Crystal record: Rb2Cu2Mn2TeS3 (C2)

This crystal was built from RbCuMnTe2 (I-4m2; itself a constructed crystal) by replacing 75% of the Te by S in an ordered pattern.

How was it computed?
Structure relaxed by HSE06 in the program VASP. Relaxed separately: r2SCAN (VASP).

Computing times, on virtual CPUs of a shared Intel Xeon server
Method | k-points | One run
HSE06 (VASP) | 2×2×2 | not given
r2SCAN (VASP) | 5×5×5 | not given
HLE17 (VASP) | 5×5×5 | not given
PBEsol+DMFT (w2dynamics) | 6×6×6 | 12 min on 8 CPUs
One run is the wall time to compute the 10-atom cell from scratch, at fixed geometry with those k-points, plus any analysis of its bands, orbitals and charges, which differs between methods. Semilocal runs correct the energies, forces and stresses of HSE06 (VASP) for a coarse k-mesh, and a single run's time leaves them out. DMFT's k-points and times are for primitive cells, which can have fewer atoms, and one run covers its bands and all the iterations of its loop.

Spin-orbit coupling is left out of the properties listed below, though the crystal holds Te. The formation energy's elemental references include antiferromagnetic fcc Mn and the S8 molecule. The HSE06 k-mesh is coarse, which can put its gap about 0.1 eV off. Bulk Rb2Cu2Mn2TeS3 was computed with parallel spins. At its relaxed geometry under PBEsol, one antiparallel start ends about 280 meV per magnetic atom lower, so the moment, gap and stability given are not the ground state's.

What does the calculation predict?
Property | Method and value
Band gap (eV) | HSE06 gives 2.15, r2SCAN gives 1.02
Formation energy (eV/atom) | HSE06 gives −0.951, r2SCAN gives −0.936
Spin moment per atom (μB) | HSE06 gives 1.00, r2SCAN gives 1.00
Volume per atom (Å³) | HSE06 gives 24.52, r2SCAN gives 23.86

In HSE06 the conduction edge is mainly Mn d. PBEsol in the program VASP disagrees on the band gap, giving 0.12 eV. Local-orbital LDA in the program SIESTA disagrees on the band gap, giving 0.29 eV. Dynamical mean-field theory (PBEsol+DMFT in w2dynamics; U = 6 eV and J = 0.76 eV on Mn d; a static U of 3 eV on S p and 2 eV on Te p) describes the paramagnet at 600 K. Such results depend on U and J, and a gap is typically 0.6 eV off. The paramagnet is an insulator, whose gap is set by a wide band with few states. It has a gap of about 1.8 eV and unscreened d moments of up to 4.7 μB.

What is known of its stability?
At 0 K, the machine-learned potential PET-OMat-S finds no imaginary vibration in a supercell of 80 atoms. Its HSE06 energy of mixing from RbCuMnTe2 and RbCuMnS2 in the I-4m2 structure is +18 meV/atom.

Where are the atoms?
The crystal is monoclinic (C2). Its primitive cell in POSCAR format:
Rb2Cu2Mn2TeS3
1.0
0 5.8432 0.035
0 0.035 5.8303
7.197 -0.0175 -2.9152
Mn Cu Rb S Te
2 2 2 3 1
Direct
0.7409 0.4983 0.5121
0.2591 0.0138 0.5121
0.7468 0.0102 0.5111
0.2532 0.5009 0.5111
0 0.9874 0.9747
0.5 0.4907 0.9813
0 0.3486 0.6971
0.5 0.8503 0.7007
0.5 0.1618 0.3235
0 0.638 0.2761